Relaxed surfaces of MoTi7N8 (R3m)

Miller indices refer to the conventional cell with roughly a = 6.0 Å, c = 14.6 Å. A slab's termination, or an adsorbate's site, needn't be the most stable one. Unless it was free, the lattice is the bulk crystal's, which may come from another functional.

A (01-12) slab (3 Mo, 24 N and 21 Ti atoms), relaxed in r2SCAN with the first 16 atoms held:
48
Lattice="5.9915 0 0 0 6.013 0 0 0 25.4048" pbc="T T F"
Ti 0.046 0 11.603
Ti 3.028 0 11.606
N 1.49 1.436 11.594
N 4.541 1.497 11.607
Ti 0.102 3.006 11.603
N 4.541 4.516 11.607
N 1.49 4.577 11.594
Mo 2.922 3.006 11.688
N 0.052 0 13.719
N 3.052 0 13.725
Ti 1.582 1.531 13.686
Ti 4.542 1.508 13.735
N 0.059 3.006 13.724
Ti 1.582 4.482 13.686
Ti 4.542 4.505 13.735
N 3.066 3.006 13.811
N 1.513 1.524 7.338
N 4.454 1.543 7.257
N 1.513 4.489 7.338
N 4.454 4.47 7.257
Ti 2.999 0 7.477
Mo 5.877 0 7.545
Ti 0.023 3.006 7.475
Ti 3.046 3.006 7.455
Ti 4.554 1.471 9.437
N 3.036 3.006 9.447
Ti 4.554 4.542 9.437
N 3.021 0 9.47
Ti 1.515 1.499 9.494
N 0.028 3.006 9.471
Ti 1.515 4.514 9.494
N 0.055 0 9.574
Ti 3.101 0 15.825
Ti 0.035 3.006 15.826
Ti 3.046 3.006 15.832
N 1.573 1.515 15.866
N 4.522 1.541 15.858
N 1.573 4.498 15.866
N 4.522 4.472 15.858
Mo 0.03 0 15.999
Ti 1.532 1.475 17.858
Ti 4.589 1.472 17.854
Ti 1.532 4.538 17.858
Ti 4.589 4.541 17.854
N 3.054 0 17.996
N 0.07 3.006 17.997
N 3.052 3.006 17.963
N 0.07 0 18.222

A (01-12) slab (3 Mo, 24 N and 21 Ti atoms), relaxed in r2SCAN with the first 16 atoms held:
48
Lattice="5.9915 0 0 0 6.013 0 0 0 25.4349" pbc="T T F"
N 3.033 0 11.632
Ti 1.524 1.499 11.643
Ti 4.556 1.475 11.594
N 0.035 3.006 11.634
N 3.026 3.006 11.628
Ti 1.524 4.514 11.643
Ti 4.556 4.538 11.594
N 0.048 0 11.719
N 1.49 1.436 13.747
N 1.49 4.577 13.747
Ti 0.046 0 13.756
Ti 3.028 0 13.759
N 4.541 1.497 13.759
Ti 0.102 3.006 13.756
Mo 2.922 3.006 13.841
N 4.541 4.516 13.759
N 0.029 0 7.244
N 3.02 0 7.372
N 0.035 3.006 7.37
N 3.02 3.006 7.378
Ti 1.518 1.493 7.527
Ti 4.533 1.495 7.527
Ti 1.518 4.52 7.527
Ti 4.533 4.518 7.527
Ti 3.083 0 9.541
Mo 5.977 0 9.478
N 1.549 1.516 9.504
N 4.488 1.556 9.505
Ti 0.013 3.006 9.54
N 1.549 4.497 9.504
N 4.488 4.457 9.505
Ti 3.012 3.006 9.556
N 0.104 0 15.808
Ti 1.564 1.527 15.814
Ti 1.564 4.485 15.814
N 3.031 0 15.891
N 0.046 3.006 15.9
Ti 4.581 1.452 15.959
N 3.085 3.006 15.983
Ti 4.581 4.561 15.959
Mo 5.847 0 17.832
Ti 2.99 0 17.89
Ti 0.062 3.006 17.895
Ti 3.083 3.006 17.921
N 1.516 1.52 18.016
N 1.516 4.493 18.016
N 4.465 1.544 18.134
N 4.465 4.469 18.134
